Relaxed crystal structures

Na4Cu6O5 (P-62c), relaxed in r2SCAN:
{"group": "P-62c", "cell": {"a": 7.708, "c": 7.947}, "sites": [["Na", "2a", 0, 0, 0], ["Na", "6h", 0.1272, 0.3978, 0.25], ["Cu", "12i", 0.1737, 0.7186, 0.59], ["O", "4f", "1/3", "2/3", 0.0571], ["O", "6h", 0.2607, 0.192, 0.25]]}

NaCuSe (P4/nmm), relaxed in r2SCAN:
{"group": "P4/nmm", "origin": 2, "cell": {"a": 4.053, "c": 6.824}, "sites": [["Na", "2c", 0.25, 0.25, 0.662], ["Cu", "2a", 0.75, 0.25, 0], ["Se", "2c", 0.25, 0.25, 0.2228]]}

NaCuTe (P4/nmm), relaxed in r2SCAN:
{"group": "P4/nmm", "origin": 2, "cell": {"a": 4.363, "c": 7.101}, "sites": [["Na", "2c", 0.25, 0.25, 0.6737], ["Cu", "2a", 0.75, 0.25, 0], ["Te", "2c", 0.25, 0.25, 0.222]]}

NaCu3Te2 (R-3m), relaxed in r2SCAN:
{"group": "R-3m", "cell": {"a": 4.246, "c": 23.777}, "sites": [["Na", "3a", 0, 0, 0], ["Cu", "3b", 0, 0, 0.5], ["Cu", "6c", 0, 0, 0.1338], ["Te", "6c", 0, 0, 0.2458]]}

Na2Cu2SeS (P-6m2), relaxed in r2SCAN:
{"group": "P-6m2", "cell": {"a": 4.006, "c": 8.12}, "sites": [["Na", "2g", 0, 0, 0.2566], ["Cu", "1c", "1/3", "2/3", 0], ["Se", "1e", "2/3", "1/3", 0], ["Cu", "1f", "2/3", "1/3", 0.5], ["S", "1d", "1/3", "2/3", 0.5]]}

Na4Cu4Se3S (P-6m2), relaxed in r2SCAN:
{"group": "P-6m2", "cell": {"a": 4.054, "c": 16.318}, "sites": [["Na", "2g", 0, 0, 0.1199], ["Na", "2g", 0, 0, 0.3732], ["Cu", "1c", "1/3", "2/3", 0], ["S", "1e", "2/3", "1/3", 0], ["Cu", "2i", "2/3", "1/3", 0.2467], ["Se", "2h", "1/3", "2/3", 0.2463], ["Cu", "1d", "1/3", "2/3", 0.5], ["Se", "1f", "2/3", "1/3", 0.5]]}

Na4Cu4Se3S (P63/mmc), relaxed in r2SCAN:
{"group": "P6_3/mmc", "cell": {"a": 8.096, "c": 8.185}, "sites": [["Na", "2a", 0, 0, 0], ["Na", "6g", 0.5, 0, 0], ["Cu", "2d", "2/3", "1/3", 0.25], ["Cu", "6h", 0.1741, 0.3482, 0.25], ["S", "2c", "1/3", "2/3", 0.25], ["Se", "6h", 0.8344, 0.6688, 0.25]]}

Na4Cu4Se3S (P4mm), relaxed in r2SCAN:
{"group": "P4mm", "cell": {"a": 5.689, "c": 6.754}, "sites": [["Na", "1a", 0, 0, 0.65], ["Na", "1b", 0.5, 0.5, 0.6712], ["Na", "2c", 0.5, 0, 0.3398], ["Cu", "4d", 0.2353, 0.2353, 0.0078], ["S", "1a", 0, 0, 0.2229], ["Se", "1b", 0.5, 0.5, 0.2196], ["Se", "2c", 0.5, 0, 0.7784]]}
